Relaxed crystal structures

WXe2Cl6 (Fm-3m), relaxed in r2SCAN+rVV10:
{"group": "Fm-3m", "cell": {"a": 10.748}, "sites": [["Xe", "8c", 0.25, 0.25, 0.25], ["W", "4a", 0, 0, 0], ["Cl", "24e", 0.2135, 0, 0]]}

Tl2HfCl6 (P21/c), relaxed in r2SCAN+rVV10:
{"group": "P2_1/n", "cell": {"a": 7.014, "b": 6.985, "c": 9.942, "beta": 90.09}, "sites": [["Tl", "4e", 0.998, 0.5134, 0.2512], ["Hf", "2a", 0, 0, 0], ["Cl", "4e", 0.0297, -0.0002, 0.2453], ["Cl", "4e", 0.2645, 0.2272, 0.9846], ["Cl", "4e", 0.774, 0.2658, 0.014]]}

Ag2HfCl6 (P-31c), relaxed in r2SCAN+rVV10:
{"group": "P-31c", "cell": {"a": 6.591, "c": 11.642}, "sites": [["Ag", "2b", 0, 0, 0], ["Ag", "2c", "1/3", "2/3", 0.25], ["Hf", "2d", "2/3", "1/3", 0.25], ["Cl", "12i", 0.3623, 0.0313, 0.1269]]}

CaHg2Cl6 (Pnnm), relaxed in r2SCAN+rVV10:
{"group": "Pnnm", "cell": {"a": 6.099, "b": 6.446, "c": 11.937}, "sites": [["Ca", "2a", 0, 0, 0], ["Hg", "4e", 0, 0, 0.3329], ["Cl", "4g", 0.2593, 0.3503, 0], ["Cl", "8h", 0.2532, 0.3468, 0.3297]]}

PbHg2Cl6 (P-31m), relaxed in r2SCAN+rVV10:
{"group": "P-31m", "cell": {"a": 6.802, "c": 6.199}, "sites": [["Pb", "1a", 0, 0, 0], ["Hg", "2d", "1/3", "2/3", 0.5], ["Cl", "6k", 0.3544, 0, 0.2562]]}

Tl2PbCl6 (P21/c), relaxed in r2SCAN+rVV10:
{"group": "P2_1/n", "cell": {"a": 7.028, "b": 7.026, "c": 10.121, "beta": 90.24}, "sites": [["Tl", "4e", 0.9945, 0.5226, 0.251], ["Pb", "2a", 0, 0, 0], ["Cl", "4e", 0.0309, 0.0016, 0.25], ["Cl", "4e", 0.2799, 0.2258, 0.9835], ["Cl", "4e", 0.7749, 0.2805, 0.0135]]}

In2HfCl6 (P21/c), relaxed in r2SCAN+rVV10:
{"group": "P2_1/n", "cell": {"a": 6.943, "b": 6.951, "c": 10.126, "beta": 90.32}, "sites": [["In", "4e", 0.9991, 0.5251, 0.2515], ["Hf", "2a", 0, 0, 0], ["Cl", "4e", 0.0272, 0.999, 0.2418], ["Cl", "4e", 0.2832, 0.2083, 0.9868], ["Cl", "4e", 0.7922, 0.2833, 0.011]]}
